Relaxed crystal structures

MgCo4Ge6 (I-42m), relaxed in r2SCAN:
{"group": "I-42m", "cell": {"a": 6.102, "c": 8.601}, "sites": [["Mg", "2a", 0, 0, 0], ["Co", "8i", 0.1808, 0.1808, 0.4211], ["Ge", "4c", 0, 0.5, 0], ["Ge", "8i", 0.1661, 0.1661, 0.7055]]}

Co3Ge4 (I4122), relaxed in r2SCAN:
{"group": "I4_122", "cell": {"a": 5.373, "c": 13.373}, "sites": [["Co", "4a", 0, 0, 0], ["Co", "8c", 0, 0, 0.3479], ["Ge", "8d", 0.3204, 0.3204, 0], ["Ge", "8f", 0.8483, 0.25, 0.125]]}

Mg7Ge4 (P-43m), relaxed in r2SCAN:
{"group": "P-43m", "cell": {"a": 6.339}, "sites": [["Mg", "1b", 0.5, 0.5, 0.5], ["Mg", "3c", 0, 0.5, 0.5], ["Mg", "3d", 0.5, 0, 0], ["Ge", "4e", 0.2496, 0.2496, 0.2496]]}

MgCoGe (Pnma), relaxed in r2SCAN:
{"group": "Pnma", "cell": {"a": 6.518, "b": 3.958, "c": 6.795}, "sites": [["Mg", "4c", -0.0017, 0.25, 0.6806], ["Co", "4c", 0.1445, 0.25, 0.0493], ["Ge", "4c", 0.2916, 0.25, 0.3755]]}

Mg3Co4Ge4 (I-43m), relaxed in r2SCAN:
{"group": "I-43m", "cell": {"a": 7.02}, "sites": [["Mg", "6b", 0, 0.5, 0.5], ["Co", "8c", 0.1279, 0.1279, 0.1279], ["Ge", "8c", 0.8086, 0.8086, 0.8086]]}

MgCo4Ge3 (R3), relaxed in r2SCAN:
{"group": "R3", "cell": {"a": 6.455, "c": 8.251}, "sites": [["Co", "3a", 0, 0, 0.138], ["Co", "9b", 0.0794, 0.6582, 0.2702], ["Mg", "3a", 0, 0, 0.8342], ["Ge", "9b", 0.6166, 0.7131, 0.0419]]}

Mg3Co2Ge3 (Cmcm), relaxed in r2SCAN:
{"group": "Cmcm", "cell": {"a": 4.009, "b": 9.881, "c": 12.89}, "sites": [["Mg", "8f", 0, 0.421, 0.1161], ["Mg", "4c", 0, 0.132, 0.25], ["Co", "8f", 0, 0.715, 0.0867], ["Ge", "8f", 0, 0.1188, 0.041], ["Ge", "4c", 0, 0.8286, 0.25]]}
